Relaxed structures from a DFT study of an S vacancy near the interface of h-BN on monolayer MoS2

They can include metastable forms and reference structures, such as a clean host or a free molecule. Learned potentials proposed many of the starting structures, and made any amorphous part.

A periodic cell (B126Mo26N126S51), relaxed in r2SCAN+rVV10:
329
Lattice="11.4384 0 0 0 19.8119 0 0 0 16.3476" pbc="T T T"
S 2.571 6.815 1.444
S 1.251 1.488 1.538
S 9.608 2.255 1.546
S 6.533 3.009 1.544
S 3.47 3.789 1.499
S 0.361 4.554 1.496
S 8.723 5.287 1.53
S 5.636 6.037 1.493
S 10.936 7.551 1.487
S 7.851 8.331 1.516
S 4.748 9.107 1.493
S 1.718 9.857 1.493
S 10.053 10.624 1.523
S 6.962 11.388 1.537
S 3.891 12.152 1.544
S 0.821 12.908 1.546
S 4.337 0.73 1.552
S 9.172 13.675 1.551
S 6.09 14.439 1.558
S 3.013 15.198 1.559
S 11.373 15.958 1.56
S 8.292 16.725 1.563
S 5.213 17.488 1.564
S 2.133 18.247 1.558
S 10.488 19.012 1.558
S 7.412 19.776 1.561
Mo 3.851 5.591 3.015
Mo 0.864 6.326 3.012
Mo 6.064 7.821 3.049
Mo 2.998 8.534 3.013
Mo 11.394 9.326 3.047
Mo 2.573 0.228 3.104
Mo 10.931 0.992 3.102
Mo 7.853 1.752 3.108
Mo 4.769 2.526 3.095
Mo 1.699 3.302 3.059
Mo 10.055 4.045 3.088
Mo 6.957 4.794 3.086
Mo 9.179 7.062 3.072
Mo 8.289 10.104 3.078
Mo 5.198 10.863 3.087
Mo 2.139 11.618 3.09
Mo 10.498 12.391 3.094
Mo 7.409 13.156 3.104
Mo 4.33 13.921 3.11
Mo 1.255 14.68 3.112
Mo 9.613 15.448 3.113
Mo 6.532 16.215 3.117
Mo 3.451 16.978 3.116
Mo 0.373 17.741 3.113
Mo 8.732 18.507 3.116
Mo 5.651 19.275 3.116
S 1.258 1.53 4.639
S 3.424 3.867 4.613
S 0.43 4.602 4.609
S 8.723 5.307 4.641
S 5.57 6.083 4.607
S 11.005 7.556 4.599
S 7.836 8.321 4.618
S 4.713 9.03 4.605
S 1.712 9.767 4.606
S 10.069 10.587 4.622
S 6.964 11.359 4.644
S 4.327 0.752 4.661
S 9.621 2.275 4.656
S 6.526 3.03 4.655
S 3.888 12.127 4.654
S 0.819 12.882 4.654
S 9.176 13.656 4.657
S 6.093 14.426 4.665
S 3.012 15.191 4.668
S 11.374 15.955 4.667
S 8.294 16.723 4.67
S 5.212 17.49 4.671
S 2.132 18.259 4.665
S 10.494 19.024 4.664
S 7.413 19.785 4.668
B 8.322 3.624 7.931
B 5.871 4.095 7.946
N 9.685 4.096 7.926
B 3.42 4.567 7.941
N 7.233 4.568 7.923
B 0.969 5.039 7.924
N 4.782 5.039 7.929
N 2.331 5.511 7.902
B 9.957 5.512 7.927
B 7.506 5.984 7.935
N 11.318 5.983 7.917
B 5.055 6.455 7.918
N 8.868 6.456 7.944
B 2.603 6.926 7.891
N 6.417 6.927 7.941
B 0.152 7.399 7.923
N 3.966 7.398 7.898
N 1.514 7.87 7.896
B 4.239 8.814 7.93
B 1.786 9.286 7.922
N 3.149 9.757 7.926
N 2.331 12.116 7.945
N 6.415 0.323 8.009
B 0.153 0.794 8.031
B 9.14 1.266 7.973
B 6.688 1.738 7.982
N 10.502 1.737 7.989
B 4.237 2.209 8.024
N 8.05 2.209 7.95
B 1.786 2.68 8.011
N 5.598 2.681 7.986
N 3.147 3.152 8.001
B 10.774 3.152 7.96
N 0.697 3.623 7.965
B 9.14 7.871 7.98
B 6.69 8.342 7.981
N 10.501 8.343 7.969
N 8.051 8.814 8.02
N 5.6 9.285 7.979
B 10.773 9.758 7.992
N 0.696 10.229 7.959
B 8.323 10.229 8.047
B 5.873 10.7 8.011
N 9.684 10.7 8.044
B 3.421 11.172 7.95
B 0.968 11.644 7.966
N 4.783 11.643 7.986
B 9.956 12.115 8.032
B 7.505 12.586 8.044
N 11.317 12.587 7.995
B 5.055 13.058 7.987
N 8.867 13.058 8.044
B 2.603 13.531 7.951
N 6.417 13.529 8.016
B 0.152 14.002 7.98
N 3.966 14.002 7.959
N 1.514 14.475 7.957
B 9.139 14.473 8.01
B 6.688 14.945 7.998
N 10.501 14.945 7.99
B 4.238 15.418 7.979
N 8.05 15.417 7.995
B 1.787 15.89 7.984
N 5.599 15.889 7.987
N 3.149 16.362 7.995
B 10.774 16.361 7.991
N 0.698 16.833 8.004
B 8.322 16.832 7.985
B 5.871 17.305 8.002
N 9.685 17.304 7.987
B 3.42 17.777 8.037
N 7.233 17.776 7.988
B 0.97 18.248 8.038
N 4.782 18.249 8.037
B 9.958 18.72 7.999
B 7.505 19.192 7.991
N 11.32 19.191 8.034
B 5.054 19.664 8.043
N 8.868 19.663 7.984
B 2.603 0.323 8.073
N 3.965 0.795 8.069
N 1.514 1.266 8.059
N 7.233 11.171 8.057
N 2.332 18.72 8.069
N 1.787 2.682 11.246
B 3.149 3.153 11.242
N 10.774 3.153 11.245
B 0.697 3.625 11.238
N 8.323 3.625 11.246
N 5.872 4.097 11.239
B 9.685 4.096 11.24
N 3.421 4.569 11.228
B 7.234 4.568 11.238
N 0.97 5.04 11.225
B 4.782 5.04 11.229
B 2.332 5.512 11.222
N 9.957 5.512 11.23
N 7.506 5.983 11.231
B 11.319 5.983 11.225
N 5.055 6.455 11.223
B 8.868 6.455 11.23
N 2.604 6.927 11.216
B 6.417 6.927 11.228
N 0.153 7.398 11.222
B 3.965 7.399 11.221
B 1.514 7.87 11.22
N 9.14 7.87 11.23
N 6.689 8.342 11.231
B 10.502 8.342 11.229
N 4.238 8.814 11.226
B 8.051 8.814 11.235
N 1.787 9.285 11.227
B 5.599 9.286 11.234
B 3.148 9.757 11.233
N 10.774 9.757 11.236
B 0.697 10.229 11.238
N 8.323 10.229 11.244
N 5.872 10.7 11.246
B 9.685 10.701 11.247
N 3.421 11.172 11.246
N 2.604 0.323 11.268
B 6.417 0.323 11.272
N 0.152 0.795 11.265
B 3.966 0.795 11.265
B 1.514 1.266 11.26
N 9.14 1.266 11.265
N 6.689 1.738 11.261
B 10.502 1.738 11.259
N 4.238 2.21 11.253
B 8.05 2.21 11.258
B 5.6 2.682 11.251
B 7.234 11.172 11.252
N 0.97 11.644 11.251
B 4.782 11.644 11.253
B 2.331 12.116 11.255
N 9.957 12.116 11.259
N 7.506 12.588 11.264
B 11.319 12.588 11.261
N 5.055 13.059 11.267
B 8.868 13.059 11.267
N 2.604 13.531 11.269
B 6.417 13.531 11.271
N 0.153 14.003 11.272
B 3.966 14.002 11.273
B 1.514 14.474 11.275
N 9.14 14.475 11.277
N 6.689 14.946 11.28
B 10.502 14.946 11.278
N 4.238 15.418 11.281
B 8.051 15.418 11.281
N 1.787 15.889 11.281
B 5.6 15.889 11.282
B 3.149 16.361 11.282
N 10.774 16.361 11.283
B 0.697 16.833 11.282
N 8.323 16.833 11.284
N 5.872 17.304 11.284
B 9.685 17.305 11.283
N 3.421 17.776 11.282
B 7.234 17.776 11.283
N 0.97 18.248 11.28
B 4.783 18.248 11.281
B 2.331 18.72 11.277
N 9.957 18.72 11.28
N 7.506 19.191 11.279
B 11.319 19.191 11.275
N 5.055 19.663 11.274
B 8.868 19.663 11.275
N 8.05 8.814 14.449
B 8.322 10.229 14.443
N 9.683 10.701 14.448
B 2.603 0.322 14.467
N 6.415 0.323 14.544
B 0.153 0.794 14.502
N 3.964 0.794 14.469
N 1.514 1.265 14.459
B 6.687 1.738 14.549
N 10.502 1.737 14.533
B 4.236 2.209 14.483
B 1.786 2.68 14.471
N 5.597 2.681 14.523
N 3.147 3.152 14.469
B 10.774 3.152 14.532
N 0.697 3.623 14.499
B 5.87 4.096 14.537
B 3.419 4.567 14.498
B 0.969 5.039 14.51
N 4.781 5.039 14.52
N 2.33 5.511 14.505
B 9.956 5.512 14.539
B 7.505 5.984 14.534
N 11.318 5.983 14.524
B 5.054 6.455 14.517
N 8.867 6.456 14.524
B 2.603 6.926 14.516
N 6.416 6.927 14.51
B 0.151 7.399 14.507
N 3.965 7.398 14.515
N 1.513 7.87 14.514
B 9.139 7.871 14.48
B 6.689 8.342 14.476
N 10.501 8.343 14.478
B 4.238 8.813 14.508
B 1.785 9.285 14.518
N 5.6 9.285 14.479
N 3.148 9.756 14.527
B 10.772 9.758 14.474
N 0.696 10.229 14.507
B 5.872 10.7 14.483
B 3.421 11.171 14.544
N 7.233 11.172 14.453
B 0.968 11.643 14.537
N 4.783 11.642 14.528
B 9.955 12.115 14.489
B 7.505 12.586 14.492
N 11.317 12.587 14.532
N 8.866 13.058 14.499
N 6.416 13.529 14.536
B 9.139 14.473 14.55
B 3.42 17.777 14.531
B 0.97 18.248 14.525
N 4.782 18.249 14.532
N 2.331 18.72 14.492
N 11.319 19.191 14.523
B 5.053 19.663 14.513
B 9.14 1.266 14.563
N 8.049 2.209 14.575
B 8.322 3.625 14.57
N 9.684 4.096 14.562
N 7.232 4.569 14.563
N 2.33 12.114 14.571
B 5.055 13.058 14.554
B 2.603 13.53 14.591
B 0.151 14.001 14.569
N 3.965 14.001 14.593
N 1.513 14.474 14.597
B 6.688 14.944 14.567
N 10.5 14.945 14.572
B 4.237 15.418 14.586
N 8.05 15.416 14.573
B 1.786 15.889 14.581
N 5.599 15.889 14.583
N 3.148 16.362 14.573
B 10.774 16.36 14.577
N 0.697 16.833 14.565
B 8.322 16.832 14.587
B 5.871 17.305 14.57
N 9.684 17.304 14.584
N 7.232 17.776 14.584
B 9.957 18.72 14.564
B 7.505 19.192 14.572
N 8.867 19.663 14.574

A periodic cell (B126Mo26N126S51, charge +1, net moment 1 μB), relaxed in r2SCAN+rVV10:
329
Lattice="11.4384 0 0 0 19.8119 0 0 0 16.3476" pbc="T T T"
S 1.273 1.592 1.539
S 9.629 2.353 1.547
S 6.553 3.108 1.548
S 3.492 3.887 1.503
S 0.38 4.653 1.501
S 8.743 5.386 1.538
S 5.655 6.133 1.499
S 2.591 6.915 1.471
S 10.953 7.649 1.493
S 7.867 8.43 1.524
S 4.768 9.209 1.498
S 1.738 9.959 1.497
S 10.077 10.721 1.527
S 6.985 11.488 1.539
S 3.912 12.252 1.546
S 0.843 13.008 1.546
S 9.195 13.775 1.548
S 7.435 0.064 1.556
S 4.359 0.83 1.552
S 6.113 14.539 1.553
S 3.036 15.298 1.554
S 11.395 16.059 1.554
S 8.314 16.825 1.557
S 5.236 17.588 1.558
S 2.155 18.349 1.553
S 10.51 19.113 1.553
Mo 3.88 5.679 3.03
Mo 0.87 6.42 3.026
Mo 3.021 8.65 3.026
Mo 2.594 0.327 3.101
Mo 10.954 1.09 3.1
Mo 7.872 1.849 3.108
Mo 4.788 2.619 3.1
Mo 1.72 3.402 3.063
Mo 10.076 4.136 3.094
Mo 6.98 4.893 3.094
Mo 9.194 7.165 3.08
Mo 6.08 7.919 3.056
Mo 11.415 9.426 3.053
Mo 8.311 10.206 3.08
Mo 5.224 10.966 3.091
Mo 2.156 11.723 3.095
Mo 10.518 12.492 3.093
Mo 7.432 13.259 3.1
Mo 4.353 14.023 3.107
Mo 1.277 14.783 3.107
Mo 9.635 15.55 3.107
Mo 6.554 16.315 3.111
Mo 3.474 17.078 3.111
Mo 0.394 17.842 3.108
Mo 8.754 18.606 3.111
Mo 5.674 19.372 3.111
S 1.28 1.624 4.64
S 3.447 3.955 4.617
S 0.444 4.694 4.613
S 8.746 5.403 4.642
S 5.595 6.178 4.612
S 11.018 7.657 4.604
S 7.853 8.426 4.623
S 4.737 9.141 4.609
S 1.731 9.878 4.61
S 10.09 10.693 4.626
S 6.99 11.468 4.644
S 7.435 0.068 4.665
S 4.349 0.842 4.658
S 9.642 2.364 4.655
S 6.548 3.123 4.654
S 3.911 12.234 4.651
S 0.836 12.99 4.651
S 9.198 13.761 4.654
S 6.116 14.529 4.661
S 3.034 15.293 4.663
S 11.394 16.057 4.662
S 8.317 16.822 4.664
S 5.235 17.587 4.665
S 2.153 18.357 4.661
S 10.516 19.121 4.66
N 8.042 2.178 7.938
B 8.315 3.593 7.926
B 5.863 4.064 7.938
N 9.677 4.065 7.921
B 3.412 4.536 7.931
N 7.225 4.537 7.92
B 0.961 5.008 7.919
N 4.774 5.008 7.919
N 2.323 5.48 7.896
B 9.948 5.481 7.932
B 7.498 5.953 7.942
N 11.31 5.953 7.916
B 5.047 6.424 7.918
B 2.595 6.896 7.889
N 6.409 6.897 7.946
B 0.143 7.369 7.927
N 3.958 7.368 7.894
N 1.506 7.84 7.894
B 4.231 8.783 7.929
B 1.778 9.255 7.919
N 3.14 9.726 7.919
N 0.688 10.198 7.95
B 3.413 11.142 7.941
N 2.323 12.085 7.931
B 2.595 13.501 7.943
N 3.958 13.972 7.949
N 6.407 0.292 8.001
B 0.145 0.763 8.024
N 1.506 1.235 8.049
B 9.132 1.234 7.965
B 6.679 1.706 7.972
N 10.494 1.706 7.976
B 4.229 2.178 8.01
B 1.778 2.649 7.997
N 5.59 2.65 7.972
N 3.139 3.121 7.981
B 10.766 3.121 7.95
N 0.689 3.593 7.95
N 8.86 6.425 7.954
B 9.131 7.84 7.99
B 6.682 8.312 7.987
N 10.493 8.312 7.974
N 8.043 8.783 8.026
N 5.592 9.254 7.977
B 10.764 9.727 7.991
B 8.315 10.198 8.045
B 5.864 10.67 8.003
N 9.676 10.669 8.038
N 7.225 11.14 8.045
B 0.96 11.614 7.954
N 4.775 11.612 7.971
B 9.948 12.084 8.019
B 7.497 12.556 8.028
N 11.309 12.556 7.979
B 5.047 13.028 7.974
N 8.858 13.027 8.025
N 6.408 13.499 7.998
B 0.144 13.972 7.97
N 1.506 14.444 7.951
B 9.131 14.443 7.995
B 6.68 14.915 7.987
N 10.493 14.915 7.979
B 4.229 15.388 7.978
N 8.042 15.386 7.982
B 1.779 15.86 7.989
N 5.591 15.859 7.983
N 3.14 16.332 8.002
B 10.766 16.33 7.99
N 0.69 16.803 8.009
B 8.315 16.802 7.98
B 5.863 17.275 8.003
N 9.677 17.274 7.984
B 3.412 17.746 8.044
N 7.225 17.746 7.985
B 0.962 18.218 8.043
N 4.774 18.218 8.04
B 9.95 18.689 7.998
B 7.497 19.16 7.988
N 11.311 19.16 8.033
B 5.045 19.633 8.04
N 8.86 19.632 7.978
B 2.595 0.292 8.069
N 3.956 0.764 8.059
N 2.323 18.689 8.073
N 1.781 2.651 11.248
B 3.143 3.122 11.244
N 10.769 3.122 11.247
B 0.692 3.594 11.241
N 8.318 3.594 11.248
N 5.867 4.066 11.241
B 9.679 4.065 11.242
N 3.416 4.537 11.231
B 7.228 4.537 11.241
N 0.964 5.009 11.228
B 4.777 5.009 11.232
B 2.326 5.481 11.225
N 9.952 5.48 11.233
N 7.501 5.952 11.233
B 11.313 5.952 11.227
N 5.049 6.424 11.225
B 8.862 6.424 11.232
N 2.598 6.896 11.218
B 6.411 6.896 11.23
N 0.148 7.367 11.223
B 3.96 7.368 11.223
B 1.509 7.839 11.222
N 9.135 7.839 11.232
N 6.683 8.311 11.232
B 10.496 8.311 11.231
N 4.232 8.783 11.227
B 8.045 8.783 11.236
N 1.781 9.254 11.228
B 5.594 9.255 11.235
B 3.143 9.726 11.233
N 10.769 9.726 11.237
B 0.692 10.198 11.238
N 8.318 10.198 11.245
N 5.866 10.669 11.245
B 9.679 10.67 11.247
N 3.415 11.141 11.246
N 0.964 11.613 11.25
N 2.598 0.292 11.268
B 6.411 0.292 11.271
N 0.147 0.763 11.265
B 3.96 0.763 11.265
B 1.509 1.235 11.261
N 9.134 1.235 11.265
N 6.684 1.707 11.262
B 10.496 1.707 11.259
N 4.232 2.179 11.254
B 8.045 2.178 11.258
B 5.594 2.65 11.252
B 7.228 11.141 11.251
B 4.777 11.613 11.252
B 2.326 12.085 11.254
N 9.952 12.085 11.257
N 7.5 12.556 11.263
B 11.313 12.557 11.259
N 5.049 13.028 11.264
B 8.862 13.028 11.265
N 2.598 13.5 11.266
B 6.411 13.5 11.268
N 0.147 13.972 11.27
B 3.96 13.971 11.27
B 1.509 14.443 11.272
N 9.135 14.443 11.274
N 6.684 14.915 11.277
B 10.496 14.915 11.275
N 4.232 15.386 11.277
B 8.045 15.386 11.278
N 1.781 15.858 11.278
B 5.594 15.858 11.279
B 3.143 16.33 11.279
N 10.768 16.33 11.28
B 0.692 16.802 11.279
N 8.318 16.802 11.281
N 5.867 17.273 11.281
B 9.679 17.273 11.28
N 3.415 17.745 11.279
B 7.228 17.745 11.28
N 0.964 18.217 11.278
B 4.777 18.217 11.278
B 2.326 18.688 11.275
N 9.951 18.689 11.277
N 7.5 19.16 11.277
B 11.313 19.16 11.274
N 5.05 19.632 11.273
B 8.862 19.632 11.274
N 8.044 8.784 14.447
B 8.316 10.199 14.447
B 2.597 0.292 14.468
N 6.409 0.293 14.548
B 0.147 0.764 14.508
N 3.958 0.765 14.476
N 1.508 1.235 14.472
N 10.496 1.707 14.547
B 4.23 2.179 14.498
B 1.78 2.65 14.49
N 5.592 2.651 14.54
N 3.141 3.122 14.492
B 10.768 3.122 14.546
N 0.691 3.594 14.521
B 5.865 4.066 14.549
B 3.414 4.537 14.516
B 0.963 5.009 14.525
N 4.775 5.01 14.535
N 2.324 5.481 14.524
B 9.95 5.482 14.541
B 7.5 5.954 14.532
N 11.312 5.954 14.53
B 5.049 6.425 14.522
N 8.861 6.426 14.521
B 2.597 6.897 14.525
N 6.411 6.897 14.509
B 0.145 7.37 14.508
N 3.959 7.369 14.523
N 1.507 7.841 14.521
B 9.133 7.841 14.476
B 6.683 8.312 14.474
N 10.495 8.313 14.477
B 4.232 8.784 14.513
B 1.78 9.256 14.523
N 5.594 9.255 14.483
N 3.142 9.727 14.536
B 10.767 9.728 14.477
N 0.69 10.199 14.515
B 5.866 10.67 14.491
N 9.678 10.671 14.457
N 7.227 11.142 14.466
B 0.962 11.614 14.546
N 4.777 11.613 14.54
B 9.95 12.085 14.5
B 7.499 12.557 14.505
N 11.311 12.557 14.545
N 8.861 13.028 14.514
N 6.41 13.499 14.549
B 3.414 17.747 14.516
B 0.964 18.218 14.514
N 4.776 18.219 14.522
N 2.325 18.69 14.482
N 11.313 19.161 14.52
B 5.048 19.633 14.511
B 9.134 1.236 14.571
B 6.681 1.708 14.558
N 8.044 2.18 14.588
B 8.316 3.595 14.579
N 9.679 4.067 14.574
N 7.227 4.539 14.57
B 3.415 11.142 14.553
N 2.324 12.085 14.582
B 5.049 13.028 14.561
B 2.597 13.501 14.593
B 0.146 13.972 14.573
N 3.96 13.972 14.596
N 1.508 14.444 14.595
B 9.133 14.443 14.557
B 6.682 14.915 14.571
N 10.495 14.916 14.576
B 4.231 15.388 14.579
N 8.044 15.387 14.58
B 1.781 15.86 14.569
N 5.593 15.86 14.578
N 3.142 16.332 14.559
B 10.768 16.331 14.571
N 0.692 16.803 14.553
B 8.317 16.803 14.584
B 5.865 17.275 14.561
N 9.679 17.275 14.579
N 7.227 17.747 14.58
B 9.952 18.69 14.559
B 7.499 19.162 14.569
N 8.862 19.633 14.576

A periodic cell (B126Mo26N126S51, charge -1, net moment 1 μB), relaxed in r2SCAN+rVV10:
329
Lattice="11.4384 0 0 0 19.8119 0 0 0 16.3476" pbc="T T T"
S 2.471 6.66 1.432
S 1.148 1.336 1.544
S 9.509 2.1 1.542
S 6.436 2.859 1.536
S 3.358 3.622 1.49
S 0.267 4.383 1.483
S 8.635 5.146 1.513
S 5.576 5.904 1.461
S 10.81 7.439 1.455
S 7.75 8.203 1.502
S 4.642 8.959 1.496
S 1.613 9.707 1.5
S 9.944 10.494 1.519
S 6.849 11.247 1.54
S 4.23 0.574 1.555
S 3.781 12.004 1.553
S 0.715 12.762 1.554
S 9.059 13.534 1.56
S 5.977 14.293 1.568
S 2.904 15.05 1.572
S 11.265 15.81 1.573
S 8.182 16.578 1.574
S 5.103 17.339 1.575
S 2.025 18.096 1.57
S 10.383 18.86 1.567
S 7.307 19.624 1.566
Mo 3.813 5.457 2.973
Mo 0.717 6.215 2.968
Mo 5.978 7.68 3.039
Mo 2.893 8.364 3.019
Mo 11.277 9.192 3.042
Mo 2.467 0.077 3.111
Mo 10.829 0.842 3.106
Mo 7.753 1.605 3.104
Mo 4.669 2.377 3.084
Mo 1.597 3.149 3.063
Mo 9.959 3.898 3.071
Mo 6.869 4.655 3.066
Mo 9.078 6.931 3.052
Mo 8.184 9.967 3.074
Mo 5.09 10.713 3.09
Mo 2.031 11.467 3.095
Mo 10.387 12.25 3.099
Mo 7.297 13.011 3.112
Mo 4.22 13.772 3.121
Mo 1.146 14.532 3.123
Mo 9.502 15.302 3.124
Mo 6.421 16.067 3.128
Mo 3.343 16.829 3.128
Mo 0.266 17.592 3.125
Mo 8.625 18.359 3.124
Mo 5.544 19.126 3.122
S 1.154 1.385 4.644
S 6.426 2.895 4.64
S 3.342 3.742 4.591
S 0.324 4.483 4.587
S 8.633 5.169 4.621
S 5.495 5.945 4.602
S 10.891 7.424 4.595
S 7.741 8.18 4.609
S 4.614 8.868 4.607
S 1.602 9.606 4.608
S 9.959 10.446 4.623
S 6.855 11.208 4.647
S 4.223 0.612 4.662
S 9.521 2.137 4.65
S 3.779 11.97 4.66
S 0.711 12.729 4.662
S 9.064 13.51 4.666
S 5.981 14.278 4.676
S 2.903 15.041 4.679
S 11.266 15.807 4.678
S 8.185 16.578 4.68
S 5.104 17.345 4.681
S 2.025 18.112 4.676
S 10.387 18.879 4.672
S 7.309 19.645 4.671
B 8.353 3.668 7.927
N 9.715 4.139 7.919
B 3.45 4.611 7.948
N 7.263 4.612 7.922
B 1 5.082 7.92
N 4.812 5.083 7.941
N 2.361 5.554 7.904
B 9.987 5.555 7.91
B 7.536 6.028 7.917
N 11.349 6.027 7.91
B 5.085 6.498 7.913
N 8.898 6.5 7.92
B 2.634 6.97 7.888
N 6.447 6.971 7.926
B 0.182 7.443 7.913
N 3.996 7.442 7.898
N 1.544 7.914 7.896
B 4.269 8.857 7.921
B 1.816 9.329 7.921
N 3.179 9.801 7.925
N 6.445 0.367 8.017
B 0.184 0.839 8.022
B 9.17 1.31 7.97
B 6.718 1.782 7.991
N 10.533 1.781 7.986
B 4.267 2.254 8.035
N 8.08 2.253 7.957
B 1.817 2.725 8.015
N 5.628 2.725 8.004
N 3.178 3.197 8.017
B 10.805 3.196 7.955
N 0.728 3.667 7.968
B 5.901 4.14 7.953
B 9.17 7.915 7.955
B 6.72 8.386 7.959
N 10.532 8.387 7.958
N 8.082 8.858 7.996
N 5.631 9.329 7.966
B 10.803 9.801 7.992
N 0.727 10.273 7.97
B 8.353 10.272 8.039
B 5.903 10.743 8.005
B 3.451 11.216 7.955
B 0.999 11.687 7.985
N 4.814 11.687 7.992
N 2.361 12.159 7.966
N 11.347 12.631 8.029
B 5.086 13.101 8
B 2.633 13.574 7.968
N 6.447 13.573 8.038
B 0.181 14.045 8.007
N 3.996 14.046 7.973
N 1.543 14.518 7.976
B 9.169 14.516 8.04
B 6.719 14.988 8.017
N 10.53 14.989 8.02
B 4.268 15.461 7.982
N 8.08 15.46 8.024
B 1.816 15.933 7.984
N 5.63 15.933 7.996
N 3.179 16.406 7.988
B 10.804 16.404 7.999
N 0.727 16.877 7.999
B 8.352 16.875 7.997
B 5.901 17.349 8.003
N 9.714 17.348 7.993
B 3.451 17.821 8.024
N 7.263 17.82 7.994
B 1 18.292 8.023
N 4.812 18.293 8.031
B 9.988 18.763 7.992
B 7.535 19.236 7.992
N 11.35 19.235 8.021
B 5.084 19.708 8.043
N 8.898 19.706 7.982
B 2.634 0.368 8.067
N 3.995 0.839 8.075
N 1.545 1.31 8.059
N 9.715 10.744 8.052
N 7.264 11.215 8.06
B 9.986 12.158 8.056
B 7.536 12.629 8.062
N 8.897 13.102 8.077
N 2.362 18.764 8.054
N 4.269 2.254 11.247
N 1.818 2.726 11.238
B 5.631 2.726 11.244
B 3.18 3.197 11.234
N 10.805 3.197 11.236
B 0.729 3.669 11.228
N 8.354 3.669 11.236
N 5.903 4.141 11.23
B 9.716 4.141 11.23
N 3.452 4.613 11.218
B 7.265 4.612 11.228
N 1.001 5.084 11.214
B 4.814 5.084 11.22
B 2.363 5.556 11.212
N 9.988 5.556 11.219
N 7.537 6.028 11.221
B 11.35 6.027 11.214
N 5.086 6.499 11.215
B 8.899 6.499 11.22
N 2.635 6.971 11.208
B 6.448 6.971 11.22
N 0.184 7.442 11.213
B 3.997 7.443 11.214
B 1.546 7.914 11.214
N 9.171 7.914 11.222
N 6.72 8.386 11.226
B 10.533 8.386 11.223
N 4.269 8.858 11.223
B 8.082 8.858 11.23
N 1.818 9.329 11.225
B 5.631 9.329 11.232
B 3.18 9.801 11.232
N 10.806 9.801 11.235
B 0.729 10.273 11.238
N 8.354 10.273 11.244
N 5.903 10.745 11.248
B 9.716 10.744 11.247
N 2.635 0.367 11.269
B 6.448 0.367 11.272
N 0.184 0.839 11.264
B 3.997 0.839 11.264
B 1.546 1.311 11.257
N 9.171 1.31 11.262
N 6.72 1.782 11.257
B 10.533 1.782 11.254
B 8.082 2.254 11.252
N 3.452 11.216 11.251
B 7.265 11.216 11.255
N 1.001 11.688 11.255
B 4.814 11.688 11.258
B 2.363 12.16 11.261
N 9.989 12.16 11.263
N 7.537 12.632 11.271
B 11.35 12.631 11.267
N 5.086 13.103 11.275
B 8.899 13.103 11.274
N 2.635 13.575 11.277
B 6.448 13.575 11.279
N 0.184 14.047 11.281
B 3.997 14.046 11.282
B 1.546 14.518 11.284
N 9.172 14.519 11.286
N 6.72 14.99 11.29
B 10.533 14.99 11.287
N 4.269 15.462 11.291
B 8.082 15.462 11.29
N 1.818 15.934 11.291
B 5.631 15.934 11.292
B 3.18 16.405 11.291
N 10.806 16.405 11.292
B 0.729 16.877 11.291
N 8.355 16.877 11.293
N 5.904 17.349 11.292
B 9.716 17.349 11.29
N 3.452 17.82 11.289
B 7.265 17.82 11.29
N 1.001 18.292 11.286
B 4.814 18.292 11.287
B 2.363 18.764 11.282
N 9.988 18.764 11.284
N 7.538 19.235 11.282
B 11.35 19.236 11.279
N 5.087 19.707 11.276
B 8.899 19.707 11.276
B 1.819 2.725 14.448
N 3.18 3.197 14.429
B 8.355 10.274 14.446
N 9.716 10.746 14.438
B 2.636 0.368 14.479
N 6.447 0.368 14.54
B 0.186 0.839 14.511
N 3.997 0.839 14.464
N 1.547 1.31 14.458
B 6.719 1.784 14.531
N 10.535 1.782 14.526
B 4.269 2.254 14.458
N 5.63 2.726 14.489
B 10.807 3.197 14.515
N 0.73 3.668 14.468
B 5.902 4.141 14.507
N 9.717 4.141 14.542
B 3.452 4.612 14.463
N 7.264 4.613 14.539
B 1.002 5.083 14.485
N 4.813 5.084 14.486
N 2.363 5.555 14.472
B 9.989 5.557 14.528
B 7.538 6.029 14.528
N 11.351 6.028 14.507
B 5.086 6.499 14.506
N 8.9 6.501 14.522
B 2.635 6.97 14.504
N 6.449 6.972 14.508
B 0.184 7.444 14.499
N 3.997 7.442 14.508
N 1.546 7.915 14.504
B 9.172 7.916 14.485
B 6.722 8.387 14.488
N 10.533 8.388 14.473
B 4.27 8.857 14.516
N 8.083 8.859 14.458
B 1.818 9.33 14.516
N 5.632 9.33 14.491
N 3.18 9.801 14.528
B 10.805 9.802 14.468
N 0.728 10.274 14.495
B 5.905 10.744 14.494
B 3.453 11.216 14.547
N 7.266 11.217 14.455
B 1 11.688 14.527
N 4.815 11.687 14.533
B 9.988 12.16 14.474
B 7.538 12.631 14.487
N 11.349 12.632 14.513
N 8.899 13.103 14.482
N 6.449 13.574 14.533
B 9.171 14.517 14.538
N 2.364 18.765 14.523
N 11.352 19.236 14.546
B 5.086 19.709 14.52
B 9.172 1.312 14.56
N 8.082 2.254 14.554
B 8.355 3.67 14.551
N 2.362 12.159 14.564
B 5.087 13.102 14.559
B 2.635 13.574 14.595
B 0.183 14.046 14.562
N 3.998 14.046 14.601
N 1.545 14.518 14.6
B 6.721 14.989 14.568
N 10.532 14.989 14.563
B 4.27 15.462 14.605
N 8.082 15.461 14.565
B 1.818 15.934 14.603
N 5.632 15.933 14.595
N 3.18 16.406 14.603
B 10.806 16.405 14.589
N 0.729 16.878 14.59
B 8.354 16.877 14.592
B 5.903 17.35 14.586
N 9.716 17.349 14.595
B 3.453 17.822 14.562
N 7.265 17.821 14.592
B 1.002 18.293 14.556
N 4.814 18.294 14.554
B 9.99 18.765 14.582
B 7.537 19.237 14.579
N 8.9 19.708 14.58
